Relaxed structures: Fm-3m Pt(111) on Fm-3m Cs2TeCl6(111)

7 cells of Pt(111) on 1 of Cs2TeCl6(111), with [3-1-2] along [10-1]; the film is strained by −0.3% and −0.3% in the plane and +0.6% along its normal. The learned potential PET-MAD placed the film on the substrate, for up to three pairs of terminations. DFT then relaxed up to 6 Å on each side of the interface, with the rest of the substrate held and the rest of the film rigid, and the same atoms of each slab alone.

The interface (Cl24Cs8Pt42Te4), relaxed in r2SCAN+rVV10:
78
Lattice="7.3418 0 0 -3.6709 6.3582 0 0 0 50.4" pbc="T T F"
Cl 1.823 1.06 7.519
Cl 5.518 1.053 7.522
Cl 3.67 4.254 7.512
Cs 0.005 4.24 7.592
Te 0.003 0.001 8.954
Cl 0.001 2.074 10.463
Cs 3.676 2.125 10.533
Cl -1.871 5.323 10.463
Cl 1.874 5.322 10.463
Cs 0 0 13.517
Cl 3.671 0.037 13.543
Cl 1.868 3.161 13.543
Cl 5.474 3.161 13.543
Te 3.671 2.119 15.016
Cl 1.868 1.078 16.488
Cl 5.474 1.078 16.488
Cs 0 4.239 16.514
Cl 3.671 4.202 16.488
Cs 3.671 2.119 19.511
Cl 0 2.157 19.538
Cl -1.803 5.28 19.538
Cl 1.803 5.28 19.538
Te 0 4.239 21.01
Cs 0 0 22.509
Cl -1.803 3.198 22.483
Cl 1.803 3.198 22.483
Cl 0 6.321 22.483
Cl 1.8 1.062 25.509
Cs 0.045 4.279 25.488
Cl 5.584 1.051 25.558
Cl 3.707 4.334 25.565
Te 0.092 0.073 27.083
Cs 3.78 2.201 28.305
Cl 0.125 2.204 28.427
Cl -1.702 5.436 28.438
Cl 2.031 5.406 28.886
Pt 2.164 5.451 31.407
Pt 1.133 0.005 31.525
Pt 3.732 0.916 31.547
Pt -0.978 1.832 31.511
Pt 1.641 2.713 31.525
Pt 4.277 3.637 31.541
Pt -0.465 4.537 31.517
Pt 6.885 0.297 33.78
Pt 2.173 1.223 33.837
Pt 4.798 2.132 33.828
Pt 0.072 3.029 33.823
Pt 2.694 3.956 33.791
Pt -2.008 4.859 33.832
Pt 0.616 5.753 33.794
Pt 5.317 0.61 36.06
Pt 0.59 1.515 36.072
Pt 3.216 2.438 36.072
Pt -1.502 3.34 36.08
Pt 1.122 4.244 36.065
Pt 3.741 5.157 36.062
Pt -0.967 6.066 36.077
Pt 1.121 0.004 38.319
Pt 3.743 0.912 38.319
Pt -0.976 1.82 38.319
Pt 1.646 2.728 38.319
Pt 4.268 3.637 38.319
Pt -0.452 4.545 38.319
Pt 2.17 5.453 38.319
Pt 6.891 0.306 40.58
Pt 2.171 1.214 40.58
Pt 4.793 2.122 40.58
Pt 0.073 3.031 40.58
Pt 2.695 3.939 40.58
Pt -2.024 4.847 40.58
Pt 0.598 5.756 40.58
Pt 5.314 0.609 42.88
Pt 0.595 1.517 42.88
Pt 3.217 2.425 42.88
Pt -1.503 3.334 42.88
Pt 1.119 4.242 42.88
Pt 3.741 5.15 42.88
Pt -0.979 6.059 42.88

The strained slab of Fm-3m Pt(111) alone (Pt42), relaxed in r2SCAN+rVV10:
42
Lattice="7.3418 0 0 -3.6709 6.3582 0 0 0 25.6" pbc="T T F"
Pt 3.746 0.907 7.11
Pt -0.974 1.815 7.11
Pt 1.649 2.723 7.11
Pt 4.271 3.631 7.11
Pt -0.449 4.54 7.11
Pt 2.173 5.448 7.11
Pt -2.547 6.356 7.11
Pt 6.894 0.298 9.41
Pt 2.175 1.207 9.41
Pt 4.797 2.115 9.41
Pt 0.077 3.023 9.41
Pt 2.699 3.932 9.41
Pt -2.02 4.84 9.41
Pt 0.601 5.748 9.41
Pt 5.322 0.602 11.67
Pt 0.602 1.51 11.67
Pt 3.224 2.418 11.67
Pt -1.495 3.326 11.67
Pt 1.127 4.235 11.67
Pt 3.749 5.143 11.67
Pt -0.971 6.051 11.67
Pt 3.752 0.905 13.929
Pt -0.968 1.813 13.929
Pt 1.654 2.722 13.929
Pt 4.276 3.63 13.929
Pt -0.443 4.538 13.929
Pt 2.179 5.447 13.929
Pt -2.541 6.355 13.929
Pt 6.899 0.299 16.19
Pt 2.18 1.207 16.19
Pt 4.802 2.116 16.19
Pt 0.082 3.024 16.19
Pt 2.704 3.932 16.19
Pt -2.016 4.841 16.19
Pt 0.606 5.749 16.19
Pt 5.323 0.602 18.49
Pt 0.603 1.51 18.49
Pt 3.225 2.419 18.49
Pt -1.494 3.327 18.49
Pt 1.128 4.235 18.49
Pt 3.75 5.143 18.49
Pt -0.97 6.052 18.49
